Relaxed structures: CsGaOSe

In CsGaOSe, every Se atom was replaced by S or Te. Each began in the structure of CsGaOSe, and the atoms and the lattice relaxed within its symmetry.

CsGaOSe (Pmm2), unstable to distortion according to a learned potential, relaxed in PBE (SIESTA):
{"group": "Pmm2", "cell": {"a": 3.478, "b": 4.163, "c": 7.37}, "sites": [["Cs", "1d", 0.5, 0.5, 0.5723], ["Ga", "1a", 0, 0, 0.9691], ["O", "1c", 0.5, 0, 0.8331], ["Se", "1b", 0, 0.5, 0.1554]]}

CsGaOS (Pmm2), unstable to distortion according to a learned potential, relaxed in PBEsol (VASP):
{"group": "Pmm2", "cell": {"a": 3.376, "b": 3.818, "c": 7.114}, "sites": [["Cs", "1d", 0.5, 0.5, 0.5535], ["Ga", "1a", 0, 0, 0.979], ["O", "1c", 0.5, 0, 0.8415], ["S", "1b", 0, 0.5, 0.1559]]}

CsGaOS (Pmm2), unstable to distortion according to a learned potential, relaxed in PBE (SIESTA):
{"group": "Pmm2", "cell": {"a": 3.449, "b": 3.911, "c": 7.218}, "sites": [["Cs", "1d", 0.5, 0.5, 0.556], ["Ga", "1a", 0, 0, 0.979], ["O", "1c", 0.5, 0, 0.8382], ["S", "1b", 0, 0.5, 0.1567]]}

CsGaOS (Pmm2), held on the lattice of CsGaOSe, relaxed in PBEsol (VASP):
{"group": "Pmm2", "cell": {"a": 3.405, "b": 4.039, "c": 7.262}, "sites": [["Cs", "1d", 0.5, 0.5, 0.5599], ["Ga", "1a", 0, 0, 0.9792], ["O", "1c", 0.5, 0, 0.8442], ["S", "1b", 0, 0.5, 0.1466]]}
